Relaxed structures: F-43m BeSe(110) on P63mc AlN(10-10)

5 cells of BeSe(110) on 6 of AlN(10-10), with [001] along [0001]; the film is strained by +2.1% and −3.6% in the plane and +1.0% along its normal. The learned potential PET-MAD placed the film on the substrate, for up to three pairs of terminations. DFT then relaxed up to 6 Å on each side of the interface, with the rest of the substrate held and the rest of the film rigid, and the same atoms of each slab alone.

The interface (84 Al, 50 Be, 84 N and 50 Se atoms), relaxed in r2SCAN+rVV10:
268
Lattice="0 4.9718 0 -18.6094 0 0 0 0 50.4" pbc="T T F"
N -15.509 3.088 7.466
N -12.408 3.088 7.466
N -9.306 3.088 7.466
N -6.205 3.088 7.466
N -3.103 3.088 7.466
N -0.002 3.088 7.466
Al -15.511 4.838 7.662
Al -12.409 4.838 7.662
Al -9.308 4.838 7.662
Al -6.206 4.838 7.662
Al -3.104 4.838 7.662
Al -0.003 4.838 7.662
Al -17.059 2.504 8.232
Al -13.958 2.504 8.232
Al -10.856 2.504 8.232
Al -7.755 2.504 8.232
Al -4.653 2.504 8.232
Al -1.552 2.504 8.232
N -17.061 0.605 8.296
N -13.96 0.605 8.296
N -10.858 0.605 8.296
N -7.756 0.605 8.296
N -4.655 0.605 8.296
N -1.553 0.605 8.296
N -17.06 3.065 10.106
N -13.958 3.065 10.106
N -10.857 3.065 10.106
N -7.755 3.065 10.106
N -4.654 3.065 10.106
N -1.552 3.065 10.106
Al -17.06 4.949 10.142
Al -13.958 4.949 10.142
Al -10.857 4.949 10.142
Al -7.755 4.949 10.142
Al -4.654 4.949 10.142
Al -1.552 4.949 10.142
N -15.509 0.586 10.992
N -12.408 0.586 10.992
N -9.306 0.586 10.992
N -6.205 0.586 10.992
N -3.103 0.586 10.992
N -0.002 0.586 10.992
Al -15.509 2.49 10.988
Al -12.407 2.49 10.988
Al -9.306 2.49 10.988
Al -6.204 2.49 10.988
Al -3.103 2.49 10.988
Al -0.001 2.49 10.988
N -15.508 3.066 12.786
N -12.406 3.066 12.786
N -9.305 3.066 12.786
N -6.203 3.066 12.786
N -3.102 3.066 12.786
N 0 3.066 12.786
Al -15.508 4.963 12.786
Al -12.406 4.963 12.786
Al -9.305 4.963 12.786
Al -6.203 4.963 12.786
Al -3.102 4.963 12.786
Al 0 4.963 12.786
N -17.059 0.58 13.682
N -13.957 0.58 13.682
N -10.855 0.58 13.682
N -7.754 0.58 13.682
N -4.652 0.58 13.682
N -1.551 0.58 13.682
Al -17.059 2.478 13.682
Al -13.957 2.478 13.682
Al -10.855 2.478 13.682
Al -7.754 2.478 13.682
Al -4.652 2.478 13.682
Al -1.551 2.478 13.682
N -17.059 3.066 15.472
N -13.957 3.066 15.472
N -10.855 3.066 15.472
N -7.754 3.066 15.472
N -4.652 3.066 15.472
N -1.551 3.066 15.472
Al -17.059 4.963 15.472
Al -13.957 4.963 15.472
Al -10.855 4.963 15.472
Al -7.754 4.963 15.472
Al -4.652 4.963 15.472
Al -1.551 4.963 15.472
N -15.508 0.58 16.368
N -12.406 0.58 16.368
N -9.305 0.58 16.368
N -6.203 0.58 16.368
N -3.102 0.58 16.368
N 0 0.58 16.368
Al -15.508 2.478 16.368
Al -12.406 2.478 16.368
Al -9.305 2.478 16.368
Al -6.203 2.478 16.368
Al -3.102 2.478 16.368
Al 0 2.478 16.368
N -15.508 3.066 18.159
N -12.406 3.066 18.159
N -9.305 3.066 18.159
N -6.203 3.066 18.159
N -3.102 3.066 18.159
N 0 3.066 18.159
Al -15.508 4.963 18.159
Al -12.406 4.963 18.159
Al -9.305 4.963 18.159
Al -6.203 4.963 18.159
Al -3.102 4.963 18.159
Al 0 4.963 18.159
N -17.059 0.58 19.054
N -13.957 0.58 19.054
N -10.855 0.58 19.054
N -7.754 0.58 19.054
N -4.652 0.58 19.054
N -1.551 0.58 19.054
Al -17.059 2.478 19.054
Al -13.957 2.478 19.054
Al -10.855 2.478 19.054
Al -7.754 2.478 19.054
Al -4.652 2.478 19.054
Al -1.551 2.478 19.054
Al -17.052 0 20.841
Al -1.555 0.012 20.847
N -17.041 3.076 20.842
N -13.943 3.067 20.842
N -10.853 3.061 20.836
N -7.759 3.061 20.836
N -4.677 3.07 20.829
N -1.553 3.082 20.843
Al -4.663 4.962 20.843
Al -13.96 4.966 20.864
Al -10.854 4.959 20.866
Al -7.745 4.959 20.868
N -18.582 0.607 21.69
N -3.131 0.597 21.693
Al -15.499 2.485 21.725
Al -12.396 2.469 21.719
Al -9.301 2.465 21.708
Al -6.207 2.47 21.725
Al -3.117 2.486 21.72
Al -0.002 2.497 21.734
N -15.504 0.587 21.783
N -12.409 0.569 21.802
N -9.305 0.566 21.799
N -6.204 0.571 21.798
Al -3.058 0.044 23.51
Al -0.057 0.064 23.5
N -12.369 3.045 23.506
N -9.305 3.041 23.485
N -6.24 3.049 23.513
N -18.581 3.146 23.516
N -15.459 3.082 23.52
N -3.175 3.122 23.481
Al -15.569 0.015 23.594
Al -9.281 4.943 23.613
Al -12.437 4.951 23.618
Al -6.13 4.955 23.622
N -1.55 0.725 24.208
Al -1.588 2.506 24.345
Al -13.919 2.437 24.396
Al -10.824 2.424 24.406
Al -7.767 2.419 24.398
Al -4.66 2.446 24.391
Al -17.058 2.505 24.35
N -4.559 0.59 24.54
N -17.138 0.657 24.488
N -14.029 0.576 24.561
N -10.868 0.554 24.566
N -7.706 0.553 24.567
Be -17.596 0.202 26
Be -4.009 4.916 26.042
Be -10.931 4.845 26.085
Be -7.5 4.85 26.085
Be -14.324 4.913 26.09
Se -9.218 3.3 26.411
Se -12.773 3.361 26.445
Se -1.935 3.637 26.402
Se -5.638 3.418 26.456
Se -16.354 3.477 26.466
Se -18.43 1.03 27.96
Be -1.829 2.248 28.022
Se -11.02 0.897 28.124
Se -7.368 0.912 28.121
Se -14.686 0.958 28.113
Se -3.685 0.975 28.083
Be -16.58 2.208 28.229
Be -5.508 2.173 28.241
Be -9.188 2.129 28.267
Be -12.854 2.153 28.268
Se -1.727 3.433 29.943
Be -18.487 4.707 29.873
Be -3.595 4.679 29.923
Se -12.88 3.442 30.022
Se -9.18 3.431 30.016
Se -5.472 3.447 30.018
Se -16.607 3.469 30.005
Be -11.026 4.65 29.991
Be -14.74 4.67 29.965
Be -7.321 4.656 29.981
Se -18.479 0.947 31.808
Se -14.757 0.947 31.808
Se -11.035 0.947 31.808
Se -7.313 0.947 31.808
Se -3.591 0.947 31.808
Be -16.618 2.184 31.808
Be -12.896 2.184 31.808
Be -9.174 2.184 31.808
Be -5.453 2.184 31.808
Be -1.731 2.184 31.808
Se -16.618 3.433 33.649
Se -12.896 3.433 33.649
Se -9.174 3.433 33.649
Se -5.452 3.433 33.649
Se -1.73 3.433 33.649
Be -18.479 4.67 33.65
Be -14.757 4.67 33.65
Be -11.035 4.67 33.65
Be -7.313 4.67 33.65
Be -3.591 4.67 33.65
Se -18.479 0.947 35.491
Se -14.757 0.947 35.491
Se -11.035 0.947 35.491
Se -7.313 0.947 35.491
Se -3.591 0.947 35.491
Be -16.618 2.184 35.491
Be -12.896 2.184 35.491
Be -9.174 2.184 35.491
Be -5.453 2.184 35.491
Be -1.731 2.184 35.491
Se -16.618 3.433 37.332
Se -12.896 3.433 37.332
Se -9.174 3.433 37.332
Se -5.452 3.433 37.332
Se -1.73 3.433 37.332
Be -18.479 4.67 37.332
Be -14.757 4.67 37.332
Be -11.035 4.67 37.332
Be -7.313 4.67 37.332
Be -3.591 4.67 37.332
Be -16.617 2.178 39.146
Be -12.895 2.178 39.146
Be -9.173 2.178 39.146
Be -5.451 2.178 39.146
Be -1.729 2.178 39.146
Se -18.478 0.939 39.174
Se -14.756 0.939 39.174
Se -11.035 0.939 39.174
Se -7.313 0.939 39.174
Se -3.591 0.939 39.174
Se -16.616 3.433 40.99
Se -12.894 3.433 40.99
Se -9.172 3.433 40.99
Se -5.451 3.433 40.99
Se -1.729 3.433 40.99
Be -18.476 4.681 41.062
Be -14.755 4.681 41.062
Be -11.033 4.681 41.062
Be -7.311 4.681 41.062
Be -3.589 4.681 41.062
Be -16.616 1.817 42.426
Be -12.894 1.817 42.426
Be -9.172 1.817 42.426
Be -5.45 1.817 42.426
Be -1.728 1.817 42.426
Se -18.477 0.853 42.97
Se -14.755 0.853 42.97
Se -11.033 0.853 42.97
Se -7.311 0.853 42.97
Se -3.589 0.853 42.97

The strained slab of F-43m BeSe(110) alone (50 Be and 50 Se atoms), relaxed in r2SCAN+rVV10:
100
Lattice="0 4.9718 0 -18.6094 0 0 0 0 30.24" pbc="T T F"
Se -16.619 3.342 6.72
Se -12.897 3.342 6.72
Se -9.175 3.342 6.72
Se -5.453 3.342 6.72
Se -1.732 3.342 6.72
Be -18.48 4.306 7.265
Be -14.758 4.307 7.264
Be -11.037 4.306 7.265
Be -7.315 4.307 7.264
Be -3.593 4.307 7.264
Be -16.619 2.199 8.628
Be -12.897 2.199 8.628
Be -9.175 2.199 8.628
Be -5.453 2.199 8.628
Be -1.731 2.199 8.628
Se -18.48 0.95 8.701
Se -14.758 0.95 8.701
Se -11.036 0.95 8.701
Se -7.314 0.95 8.701
Se -3.593 0.95 8.701
Se -16.62 3.428 10.516
Se -12.899 3.428 10.516
Se -9.177 3.428 10.516
Se -5.455 3.428 10.516
Se -1.733 3.428 10.516
Be -18.481 4.668 10.545
Be -14.759 4.668 10.545
Be -11.037 4.668 10.545
Be -7.315 4.668 10.545
Be -3.593 4.668 10.545
Se -18.482 0.952 12.358
Se -14.76 0.952 12.358
Se -11.038 0.952 12.358
Se -7.316 0.952 12.358
Se -3.595 0.952 12.358
Be -16.621 2.188 12.358
Be -12.899 2.188 12.358
Be -9.178 2.188 12.358
Be -5.456 2.188 12.358
Be -1.734 2.188 12.358
Se -16.621 3.438 14.199
Se -12.899 3.438 14.199
Se -9.177 3.438 14.199
Se -5.455 3.438 14.199
Se -1.734 3.438 14.199
Be -18.482 4.674 14.2
Be -14.76 4.674 14.2
Be -11.038 4.674 14.2
Be -7.316 4.674 14.2
Be -3.595 4.674 14.2
Se -18.482 0.952 16.041
Se -14.76 0.952 16.041
Se -11.038 0.952 16.041
Se -7.316 0.952 16.041
Se -3.595 0.952 16.041
Be -16.621 2.188 16.041
Be -12.899 2.188 16.041
Be -9.178 2.188 16.041
Be -5.456 2.188 16.041
Be -1.734 2.188 16.041
Se -16.621 3.438 17.882
Se -12.899 3.438 17.882
Se -9.177 3.438 17.882
Se -5.455 3.438 17.882
Se -1.734 3.438 17.882
Be -18.482 4.674 17.882
Be -14.76 4.674 17.882
Be -11.038 4.674 17.882
Be -7.316 4.674 17.882
Be -3.595 4.674 17.882
Se -18.481 0.943 19.724
Se -14.759 0.943 19.724
Se -11.038 0.943 19.724
Se -7.316 0.943 19.724
Se -3.594 0.943 19.724
Be -16.62 2.183 19.696
Be -12.898 2.183 19.696
Be -9.176 2.183 19.696
Be -5.454 2.183 19.696
Be -1.732 2.183 19.696
Se -16.619 3.437 21.54
Se -12.898 3.437 21.54
Se -9.176 3.437 21.54
Se -5.454 3.437 21.54
Se -1.732 3.437 21.54
Be -18.48 4.686 21.612
Be -14.758 4.686 21.612
Be -11.036 4.686 21.612
Be -7.314 4.686 21.612
Be -3.592 4.686 21.612
Be -16.619 1.821 22.976
Be -12.897 1.821 22.976
Be -9.175 1.821 22.976
Be -5.453 1.821 22.976
Be -1.732 1.821 22.976
Se -18.48 0.857 23.521
Se -14.758 0.857 23.521
Se -11.036 0.857 23.521
Se -7.314 0.857 23.521
Se -3.592 0.857 23.521
